Relaxed structures from a DFT study of the reaction GeH2* → Ge* + H2(g) (elimination from an adsorbed fragment; the group's H leaves with one of its own H atoms) bridging the two atoms of one dimer (Si and Si) on otherwise H-covered Si(001)-2×1

They can include metastable forms and reference structures, such as a clean host or a free molecule. Learned potentials proposed many of the starting structures, and made any amorphous part.

A slab (GeH48Si112), relaxed in r2SCAN+rVV10 with the first 64 atoms held:
161
Lattice="15.3748 0 0 0 15.3748 0 0 0 25" pbc="T T F"
H 1.922 0.789 6
H 5.766 0.789 6
H 9.609 0.789 6
H 13.453 0.789 6
H 1.922 3.055 6
H 5.766 3.055 6
H 9.609 3.055 6
H 13.453 3.055 6
H 1.922 4.633 6
H 5.766 4.633 6
H 9.609 4.633 6
H 13.453 4.633 6
H 1.922 6.899 6
H 5.766 6.899 6
H 9.609 6.899 6
H 13.453 6.899 6
H 1.922 8.476 6
H 5.766 8.476 6
H 9.609 8.476 6
H 13.453 8.476 6
H 1.922 10.742 6
H 5.766 10.742 6
H 9.609 10.742 6
H 13.453 10.742 6
H 1.922 12.32 6
H 5.766 12.32 6
H 9.609 12.32 6
H 13.453 12.32 6
H 1.922 14.586 6
H 5.766 14.586 6
H 9.609 14.586 6
H 13.453 14.586 6
Si 1.922 1.922 6.968
Si 5.766 1.922 6.968
Si 9.609 1.922 6.968
Si 13.453 1.922 6.968
Si 1.922 5.766 6.968
Si 5.766 5.766 6.968
Si 9.609 5.766 6.968
Si 13.453 5.766 6.968
Si 1.922 9.609 6.968
Si 5.766 9.609 6.968
Si 9.609 9.609 6.968
Si 13.453 9.609 6.968
Si 1.922 13.453 6.968
Si 5.766 13.453 6.968
Si 9.609 13.453 6.968
Si 13.453 13.453 6.968
Si 0 1.922 8.327
Si 3.844 1.922 8.327
Si 7.687 1.922 8.327
Si 11.531 1.922 8.327
Si 0 5.766 8.327
Si 3.844 5.766 8.327
Si 7.687 5.766 8.327
Si 11.531 5.766 8.327
Si 0 9.609 8.327
Si 3.844 9.609 8.327
Si 7.687 9.609 8.327
Si 11.531 9.609 8.327
Si 0 13.453 8.327
Si 3.844 13.453 8.327
Si 7.687 13.453 8.327
Si 11.531 13.453 8.327
Si 3.877 0 9.684
Si 7.655 0 9.684
Si 11.564 0 9.684
Si 15.342 0 9.684
Si 3.875 3.843 9.682
Si 7.652 3.842 9.68
Si 11.566 3.842 9.68
Si 15.343 3.843 9.682
Si 3.879 7.687 9.687
Si 7.661 7.687 9.691
Si 11.558 7.687 9.691
Si 15.339 7.687 9.687
Si 3.875 11.532 9.682
Si 7.652 11.533 9.68
Si 11.566 11.533 9.68
Si 15.343 11.532 9.682
Si 9.609 3.838 10.945
Si 9.609 11.536 10.946
Si 1.922 0 10.958
Si 9.609 0 10.959
Si 1.922 3.844 10.958
Si 1.922 7.687 10.958
Si 9.609 7.687 10.982
Si 1.922 11.531 10.958
Si 5.766 0 11.126
Si 13.453 0 11.126
Si 5.764 3.841 11.122
Si 13.454 3.841 11.122
Si 5.77 7.687 11.132
Si 13.449 7.687 11.132
Si 5.764 11.534 11.122
Si 13.454 11.534 11.122
Si 1.922 1.922 12.274
Si 9.609 1.924 12.27
Si 9.609 5.746 12.278
Si 1.922 5.765 12.275
Si 1.922 9.609 12.274
Si 9.609 9.629 12.279
Si 1.922 13.453 12.274
Si 9.609 13.451 12.27
Si 5.765 1.922 12.527
Si 13.454 1.922 12.527
Si 5.762 5.758 12.528
Si 13.456 5.758 12.528
Si 5.762 9.617 12.528
Si 13.456 9.617 12.528
Si 5.765 13.453 12.527
Si 13.454 13.453 12.527
Si 0.109 1.922 13.767
Si 3.734 1.922 13.768
Si 7.797 1.919 13.765
Si 11.421 1.919 13.764
Si 7.793 5.727 13.767
Si 11.425 5.727 13.767
Si 0.11 5.764 13.769
Si 3.733 5.764 13.769
Si 0.11 9.61 13.769
Si 3.733 9.61 13.769
Si 7.793 9.648 13.767
Si 11.426 9.648 13.768
Si 0.109 13.453 13.768
Si 3.734 13.453 13.768
Si 7.797 13.456 13.764
Si 11.421 13.456 13.764
Si 8.398 7.687 14.889
Si 10.82 7.687 14.888
Si 0.718 0 14.987
Si 3.126 0 14.987
Si 8.405 0 14.983
Si 10.813 0 14.983
Si 0.718 3.843 14.988
Si 3.126 3.843 14.989
Si 8.406 3.824 15.006
Si 10.813 3.824 15.006
Si 0.717 7.687 14.987
Si 3.126 7.687 14.988
Si 0.718 11.532 14.988
Si 3.126 11.532 14.989
Si 8.405 11.551 15.006
Si 10.813 11.551 15.006
H 0.182 0 16.381
H 3.661 0.001 16.381
H 7.869 -0.001 16.377
H 11.35 0 16.377
H 0.181 3.842 16.382
H 3.662 3.842 16.382
H 7.864 3.822 16.398
H 11.355 3.822 16.397
H 0.183 7.687 16.382
H 3.661 7.688 16.382
H 0.182 11.532 16.382
H 3.662 11.533 16.382
H 7.864 11.553 16.397
H 11.355 11.553 16.398
Ge 9.609 7.683 16.931
H 9.61 6.409 17.769
H 9.608 8.946 17.785

A slab (GeH46Si112), relaxed in r2SCAN+rVV10 with the first 64 atoms held:
159
Lattice="15.3748 0 0 0 15.3748 0 0 0 25" pbc="T T F"
H 1.922 0.789 6
H 5.766 0.789 6
H 9.609 0.789 6
H 13.453 0.789 6
H 1.922 3.055 6
H 5.766 3.055 6
H 9.609 3.055 6
H 13.453 3.055 6
H 1.922 4.633 6
H 5.766 4.633 6
H 9.609 4.633 6
H 13.453 4.633 6
H 1.922 6.899 6
H 5.766 6.899 6
H 9.609 6.899 6
H 13.453 6.899 6
H 1.922 8.476 6
H 5.766 8.476 6
H 9.609 8.476 6
H 13.453 8.476 6
H 1.922 10.742 6
H 5.766 10.742 6
H 9.609 10.742 6
H 13.453 10.742 6
H 1.922 12.32 6
H 5.766 12.32 6
H 9.609 12.32 6
H 13.453 12.32 6
H 1.922 14.586 6
H 5.766 14.586 6
H 9.609 14.586 6
H 13.453 14.586 6
Si 1.922 1.922 6.968
Si 5.766 1.922 6.968
Si 9.609 1.922 6.968
Si 13.453 1.922 6.968
Si 1.922 5.766 6.968
Si 5.766 5.766 6.968
Si 9.609 5.766 6.968
Si 13.453 5.766 6.968
Si 1.922 9.609 6.968
Si 5.766 9.609 6.968
Si 9.609 9.609 6.968
Si 13.453 9.609 6.968
Si 1.922 13.453 6.968
Si 5.766 13.453 6.968
Si 9.609 13.453 6.968
Si 13.453 13.453 6.968
Si 0 1.922 8.327
Si 3.844 1.922 8.327
Si 7.687 1.922 8.327
Si 11.531 1.922 8.327
Si 0 5.766 8.327
Si 3.844 5.766 8.327
Si 7.687 5.766 8.327
Si 11.531 5.766 8.327
Si 0 9.609 8.327
Si 3.844 9.609 8.327
Si 7.687 9.609 8.327
Si 11.531 9.609 8.327
Si 0 13.453 8.327
Si 3.844 13.453 8.327
Si 7.687 13.453 8.327
Si 11.531 13.453 8.327
Si 3.876 0 9.684
Si 7.655 0 9.684
Si 11.564 0 9.684
Si 15.342 0 9.684
Si 3.873 3.841 9.679
Si 7.658 3.846 9.688
Si 11.56 3.846 9.688
Si 15.345 3.841 9.679
Si 3.878 7.688 9.685
Si 7.658 7.686 9.688
Si 11.561 7.686 9.688
Si 15.341 7.688 9.685
Si 3.878 11.529 9.686
Si 7.649 11.534 9.677
Si 11.57 11.533 9.677
Si 15.341 11.529 9.686
Si 9.609 11.55 10.932
Si 9.609 0.007 10.958
Si 1.922 3.841 10.957
Si 9.609 3.863 10.976
Si 1.922 7.686 10.959
Si 9.609 7.687 10.972
Si 1.922 11.528 10.96
Si 1.922 15.373 10.958
Si 5.76 3.834 11.114
Si 13.458 3.834 11.114
Si 5.767 7.683 11.128
Si 13.451 7.683 11.128
Si 5.769 11.526 11.131
Si 13.45 11.527 11.13
Si 5.765 15.372 11.125
Si 13.453 15.372 11.125
Si 9.609 9.634 12.248
Si 1.922 1.919 12.273
Si 9.609 1.929 12.272
Si 1.922 5.762 12.272
Si 9.609 5.785 12.322
Si 1.922 9.606 12.277
Si 1.922 13.451 12.274
Si 9.609 13.457 12.269
Si 5.766 1.92 12.524
Si 13.453 1.92 12.524
Si 5.751 5.749 12.513
Si 13.467 5.749 12.513
Si 5.771 9.602 12.538
Si 13.448 9.602 12.537
Si 5.765 13.451 12.528
Si 13.453 13.451 12.528
Si 0.108 1.919 13.766
Si 3.735 1.919 13.765
Si 7.797 1.934 13.763
Si 11.421 1.934 13.763
Si 0.112 5.76 13.765
Si 3.732 5.76 13.765
Si 7.756 5.763 13.78
Si 11.462 5.763 13.78
Si 0.108 9.605 13.773
Si 3.735 9.605 13.773
Si 7.826 9.634 13.759
Si 11.393 9.635 13.758
Si 0.11 13.45 13.768
Si 3.734 13.45 13.768
Si 7.798 13.46 13.765
Si 11.421 13.46 13.765
Si 8.405 0.011 14.981
Si 10.814 0.011 14.981
Si 0.718 3.839 14.986
Si 3.126 3.839 14.986
Si 8.404 3.849 15.006
Si 10.814 3.849 15.006
Si 0.717 7.681 14.988
Si 3.126 7.681 14.988
Si 8.329 7.693 14.988
Si 10.891 7.693 14.988
Si 0.718 11.529 14.989
Si 3.126 11.529 14.989
Si 8.407 11.547 15
Si 10.812 11.547 15
Si 0.718 15.373 14.986
Si 3.126 15.373 14.986
H 3.661 -0.001 16.38
H 7.871 0.005 16.376
H 11.348 0.006 16.376
H 0.181 3.841 16.379
H 3.663 3.841 16.379
H 7.86 3.794 16.394
H 11.359 3.794 16.394
H 0.182 7.677 16.382
H 3.661 7.678 16.382
H 0.183 11.531 16.383
H 3.661 11.531 16.383
H 7.859 11.534 16.389
H 11.36 11.534 16.389
H 0.183 15.373 16.38
Ge 9.61 6.734 16.732
